Relaxed structures from a DFT study of AlCl3 adsorbed on Si(100)-(2×1), with one H on each dimer atom

They can include metastable forms and reference structures, such as a clean host or a free molecule. Learned potentials proposed many of the starting structures, and made any amorphous part.

A slab (AlCl3H24Si56), relaxed in r2SCAN+rVV10 with the first 32 atoms held:
84
Lattice="10.8715 0 0 0 10.8715 0 0 0 31" pbc="T T F"
H 0.806 0.806 5.006
H 6.239 0.804 5
H 1.912 1.912 5.006
H 7.35 1.914 5
H 3.524 3.524 5.006
H 8.957 3.522 5
H 4.63 4.63 5.006
H 10.068 4.632 5
H 0.804 6.239 5
H 6.242 6.242 5.006
H 7.348 7.348 5.006
H 1.914 7.35 5
H 3.522 8.957 5
H 8.959 8.959 5.006
H 4.632 10.068 5
H 10.066 10.066 5.006
Si 0 0 5.928
Si 5.436 0 5.928
Si 2.718 2.718 5.928
Si 8.154 2.718 5.928
Si 0 5.436 5.928
Si 5.436 5.436 5.928
Si 2.718 8.154 5.928
Si 8.154 8.154 5.928
Si 4.077 1.359 7.287
Si 9.513 1.359 7.287
Si 1.359 4.077 7.287
Si 6.795 4.077 7.287
Si 4.077 6.795 7.287
Si 9.513 6.795 7.287
Si 1.359 9.513 7.287
Si 6.795 9.513 7.287
Si 8.134 0.021 8.644
Si 5.459 2.695 8.645
Si 10.849 2.743 8.643
Si 8.177 5.414 8.642
Si 2.694 5.46 8.645
Si 0.025 8.129 8.645
Si 5.411 8.176 8.643
Si 2.74 10.849 8.642
Si 1.356 1.357 9.916
Si 4.075 4.079 9.92
Si 6.797 6.798 9.916
Si 9.516 9.51 9.92
Si 6.796 1.358 10.081
Si 9.518 4.085 10.081
Si 1.36 6.794 10.09
Si 4.069 9.507 10.081
Si 2.716 2.716 11.233
Si 5.438 5.438 11.234
Si 8.159 8.148 11.236
Si 0.006 10.866 11.236
Si 8.164 2.721 11.471
Si 10.866 5.448 11.496
Si 2.706 8.16 11.496
Si 5.434 10.861 11.471
Si 9.591 1.287 12.712
Si 3.997 1.414 12.711
Si 1.404 3.982 12.731
Si 6.74 4.157 12.711
Si 4.172 6.75 12.732
Si 9.438 6.881 12.749
Si 6.867 9.434 12.712
Si 1.273 9.588 12.749
Si 3.282 4.871 13.816
Si 4.975 3.179 13.915
Si 8.637 10.388 13.927
Si 2.217 0.502 13.954
Si 0.504 2.188 13.96
Si 7.653 5.937 13.954
Si 5.967 7.649 13.96
Si 10.333 8.693 13.961
H 2.609 0.157 15.348
H 5.294 2.86 15.337
H 3.02 5.131 15.315
H 8 5.544 15.348
H 8.25 10.775 15.315
H 0.12 2.545 15.352
H 5.611 8.033 15.353
H 10.652 8.373 15.374
Cl 2.654 8.031 16.045
Cl 0.13 5.505 16.062
Al 2.097 6.066 16.543
Cl 2.995 5.18 18.203

A slab (AlCl3H24Si56), relaxed in r2SCAN+rVV10 with the first 32 atoms held:
84
Lattice="10.8715 0 0 0 10.8715 0 0 0 31" pbc="T T F"
H 0.806 0.806 5.006
H 6.239 0.804 5
H 1.912 1.912 5.006
H 7.35 1.914 5
H 3.524 3.524 5.006
H 8.957 3.522 5
H 4.63 4.63 5.006
H 10.068 4.632 5
H 0.804 6.239 5
H 6.242 6.242 5.006
H 7.348 7.348 5.006
H 1.914 7.35 5
H 3.522 8.957 5
H 8.959 8.959 5.006
H 4.632 10.068 5
H 10.066 10.066 5.006
Si 0 0 5.928
Si 5.436 0 5.928
Si 2.718 2.718 5.928
Si 8.154 2.718 5.928
Si 0 5.436 5.928
Si 5.436 5.436 5.928
Si 2.718 8.154 5.928
Si 8.154 8.154 5.928
Si 4.077 1.359 7.287
Si 9.513 1.359 7.287
Si 1.359 4.077 7.287
Si 6.795 4.077 7.287
Si 4.077 6.795 7.287
Si 9.513 6.795 7.287
Si 1.359 9.513 7.287
Si 6.795 9.513 7.287
Si 8.13 0.024 8.645
Si 5.459 2.695 8.645
Si 10.848 2.742 8.643
Si 8.177 5.412 8.642
Si 2.695 5.459 8.645
Si 0.024 8.13 8.643
Si 5.412 8.177 8.643
Si 2.742 10.848 8.642
Si 1.357 1.356 9.915
Si 4.077 4.077 9.922
Si 6.798 6.797 9.915
Si 9.514 9.512 9.915
Si 6.793 1.361 10.087
Si 9.511 4.077 10.083
Si 1.36 6.795 10.086
Si 4.077 9.514 10.083
Si 2.719 2.709 11.233
Si 5.445 5.435 11.233
Si 8.157 8.153 11.231
Si 0.001 10.868 11.232
Si 8.156 2.719 11.487
Si 10.863 5.443 11.485
Si 2.712 8.162 11.485
Si 5.436 10.87 11.486
Si 9.591 1.279 12.721
Si 3.993 1.425 12.732
Si 1.406 3.979 12.717
Si 6.729 4.161 12.732
Si 4.175 6.748 12.717
Si 9.431 6.875 12.733
Si 6.875 9.435 12.721
Si 1.279 9.594 12.733
Si 3.26 4.894 13.829
Si 4.96 3.194 13.948
Si 8.661 10.365 13.945
Si 2.207 0.503 13.967
Si 0.495 2.199 13.964
Si 7.651 5.947 13.967
Si 5.956 7.659 13.964
Si 10.364 8.661 13.954
H 2.783 5.371 15.214
H 0.078 2.594 15.337
H 5.316 2.836 15.346
H 5.56 8.075 15.337
H 10.744 8.282 15.345
H 8.277 10.749 15.334
H 2.59 0.108 15.351
H 8.046 5.565 15.352
Al 3.147 5.013 16.966
Cl 2.645 2.98 17.088
Cl 5.185 5.501 17.08
Cl 1.755 6.42 17.638

A slab (AlCl3H24Si56), relaxed in r2SCAN+rVV10 with the first 32 atoms held:
84
Lattice="10.8715 0 0 0 10.8715 0 0 0 31" pbc="T T F"
H 0.806 0.806 5.006
H 6.239 0.804 5
H 1.912 1.912 5.006
H 7.35 1.914 5
H 3.524 3.524 5.006
H 8.957 3.522 5
H 4.63 4.63 5.006
H 10.068 4.632 5
H 0.804 6.239 5
H 6.242 6.242 5.006
H 7.348 7.348 5.006
H 1.914 7.35 5
H 3.522 8.957 5
H 8.959 8.959 5.006
H 4.632 10.068 5
H 10.066 10.066 5.006
Si 0 0 5.928
Si 5.436 0 5.928
Si 2.718 2.718 5.928
Si 8.154 2.718 5.928
Si 0 5.436 5.928
Si 5.436 5.436 5.928
Si 2.718 8.154 5.928
Si 8.154 8.154 5.928
Si 4.077 1.359 7.287
Si 9.513 1.359 7.287
Si 1.359 4.077 7.287
Si 6.795 4.077 7.287
Si 4.077 6.795 7.287
Si 9.513 6.795 7.287
Si 1.359 9.513 7.287
Si 6.795 9.513 7.287
Si 8.132 0.027 8.643
Si 5.461 2.696 8.645
Si 10.845 2.741 8.642
Si 8.176 5.41 8.644
Si 2.697 5.46 8.645
Si 0.024 8.133 8.645
Si 5.414 8.173 8.643
Si 2.741 10.847 8.643
Si 1.35 1.354 9.913
Si 4.082 4.081 9.921
Si 6.794 6.791 9.92
Si 9.514 9.519 9.917
Si 6.8 1.366 10.087
Si 9.509 4.072 10.085
Si 1.361 6.795 10.084
Si 4.078 9.509 10.08
Si 10.867 0.005 11.244
Si 2.706 2.723 11.216
Si 8.153 8.159 11.223
Si 5.439 5.436 11.252
Si 8.162 2.712 11.504
Si 10.866 5.436 11.476
Si 2.72 8.156 11.487
Si 5.448 10.863 11.472
Si 3.982 1.408 12.688
Si 1.421 3.995 12.714
Si 4.157 6.731 12.738
Si 9.435 6.877 12.706
Si 6.876 9.434 12.723
Si 1.285 9.59 12.726
Si 9.59 1.276 12.756
Si 6.756 4.174 12.753
Si 4.878 3.255 13.822
Si 3.185 4.953 13.941
Si 10.37 8.65 13.938
Si 2.212 0.507 13.951
Si 0.514 2.212 13.96
Si 7.662 5.981 13.969
Si 5.944 7.663 13.961
Si 8.664 10.345 13.959
H 5.149 2.724 15.244
H 2.623 0.135 15.335
H 8.095 5.641 15.347
H 5.565 8.063 15.346
H 10.749 8.256 15.327
H 0.172 2.602 15.356
H 2.828 5.269 15.351
H 8.281 10.675 15.358
Cl 8.046 2.714 16.102
Al 6.082 3.103 16.748
Cl 5.574 5.115 17.053
Cl 5.137 1.637 17.894

A slab (AlCl3H24Si56), relaxed in r2SCAN+rVV10 with the first 32 atoms held:
84
Lattice="10.8715 0 0 0 10.8715 0 0 0 31" pbc="T T F"
H 0.806 0.806 5.006
H 6.239 0.804 5
H 1.912 1.912 5.006
H 7.35 1.914 5
H 3.524 3.524 5.006
H 8.957 3.522 5
H 4.63 4.63 5.006
H 10.068 4.632 5
H 0.804 6.239 5
H 6.242 6.242 5.006
H 7.348 7.348 5.006
H 1.914 7.35 5
H 3.522 8.957 5
H 8.959 8.959 5.006
H 4.632 10.068 5
H 10.066 10.066 5.006
Si 0 0 5.928
Si 5.436 0 5.928
Si 2.718 2.718 5.928
Si 8.154 2.718 5.928
Si 0 5.436 5.928
Si 5.436 5.436 5.928
Si 2.718 8.154 5.928
Si 8.154 8.154 5.928
Si 4.077 1.359 7.287
Si 9.513 1.359 7.287
Si 1.359 4.077 7.287
Si 6.795 4.077 7.287
Si 4.077 6.795 7.287
Si 9.513 6.795 7.287
Si 1.359 9.513 7.287
Si 6.795 9.513 7.287
Si 8.131 0.027 8.642
Si 5.462 2.696 8.644
Si 10.845 2.74 8.643
Si 8.176 5.411 8.645
Si 2.7 5.458 8.643
Si 0.025 8.131 8.643
Si 5.412 8.175 8.645
Si 2.739 10.848 8.645
Si 1.353 1.357 9.917
Si 4.081 4.078 9.92
Si 6.791 6.79 9.921
Si 9.518 9.522 9.912
Si 6.8 1.363 10.085
Si 9.507 4.072 10.086
Si 1.364 6.794 10.08
Si 4.076 9.511 10.084
Si 10.868 0.005 11.244
Si 2.713 2.719 11.222
Si 8.15 8.166 11.216
Si 5.437 5.433 11.252
Si 5.436 0.006 11.475
Si 8.161 2.71 11.503
Si 0.009 5.424 11.472
Si 2.716 8.152 11.487
Si 3.995 1.436 12.705
Si 1.439 3.995 12.723
Si 4.142 6.714 12.739
Si 9.464 6.89 12.687
Si 6.877 9.45 12.714
Si 1.282 9.587 12.726
Si 9.596 1.282 12.756
Si 6.699 4.115 12.753
Si 7.617 5.994 13.822
Si 2.223 0.501 13.938
Si 5.92 7.687 13.941
Si 0.528 2.208 13.958
Si 4.892 3.208 13.968
Si 3.21 4.927 13.962
Si 10.365 8.66 13.951
Si 8.66 10.358 13.96
H 8.15 5.722 15.244
H 2.617 0.123 15.326
H 5.233 2.773 15.346
H 2.808 5.305 15.346
H 10.736 8.248 15.335
H 0.197 2.591 15.358
H 5.605 8.044 15.351
H 8.269 10.701 15.355
Cl 8.163 2.833 16.113
Al 7.758 4.797 16.749
Cl 5.741 5.297 17.031
Cl 9.203 5.756 17.909

A slab (AlCl3H24Si56), relaxed in r2SCAN+rVV10 with the first 32 atoms held:
84
Lattice="10.8715 0 0 0 10.8715 0 0 0 31" pbc="T T F"
H 0.806 0.806 5.006
H 6.239 0.804 5
H 1.912 1.912 5.006
H 7.35 1.914 5
H 3.524 3.524 5.006
H 8.957 3.522 5
H 4.63 4.63 5.006
H 10.068 4.632 5
H 0.804 6.239 5
H 6.242 6.242 5.006
H 7.348 7.348 5.006
H 1.914 7.35 5
H 3.522 8.957 5
H 8.959 8.959 5.006
H 4.632 10.068 5
H 10.066 10.066 5.006
Si 0 0 5.928
Si 5.436 0 5.928
Si 2.718 2.718 5.928
Si 8.154 2.718 5.928
Si 0 5.436 5.928
Si 5.436 5.436 5.928
Si 2.718 8.154 5.928
Si 8.154 8.154 5.928
Si 4.077 1.359 7.287
Si 9.513 1.359 7.287
Si 1.359 4.077 7.287
Si 6.795 4.077 7.287
Si 4.077 6.795 7.287
Si 9.513 6.795 7.287
Si 1.359 9.513 7.287
Si 6.795 9.513 7.287
Si 8.126 0.028 8.641
Si 5.462 2.692 8.648
Si 10.866 2.736 8.642
Si 8.159 5.42 8.643
Si 2.695 5.459 8.644
Si 0.021 8.134 8.643
Si 5.419 8.159 8.642
Si 2.733 10.867 8.643
Si 4.076 4.077 9.92
Si 9.507 9.518 9.911
Si 1.381 1.384 9.958
Si 9.507 4.071 10.04
Si 6.77 6.772 9.957
Si 4.083 9.519 10.04
Si 6.797 1.357 10.093
Si 1.359 6.795 10.08
Si 10.866 0.009 11.228
Si 8.144 8.158 11.227
Si 2.767 2.742 11.297
Si 5.411 5.387 11.297
Si 10.834 5.433 11.444
Si 2.721 8.192 11.444
Si 8.177 2.733 11.465
Si 5.422 10.848 11.464
Si 9.588 1.288 12.725
Si 1.366 3.985 12.715
Si 4.17 6.789 12.715
Si 9.428 6.878 12.708
Si 6.867 9.437 12.723
Si 1.276 9.597 12.708
Si 4.033 1.4 12.751
Si 6.752 4.12 12.751
Si 2.495 5.66 13.896
Si 10.357 8.668 13.926
Si 8.656 10.369 13.939
Si 2.216 0.484 13.953
Si 0.503 2.185 13.98
Si 7.669 5.936 13.953
Si 5.969 7.652 13.98
Si 5.477 2.675 14.099
H 1.478 6.677 14.281
H 6.498 1.655 14.523
H 2.565 0.056 15.334
H 8.097 5.587 15.335
H 10.728 8.297 15.322
H 8.29 10.732 15.338
H 0.123 2.581 15.366
H 5.574 8.032 15.366
Cl 3.009 5.154 15.945
Al 4.666 3.476 16.253
Cl 3.528 2.065 17.333
Cl 6.084 4.588 17.35
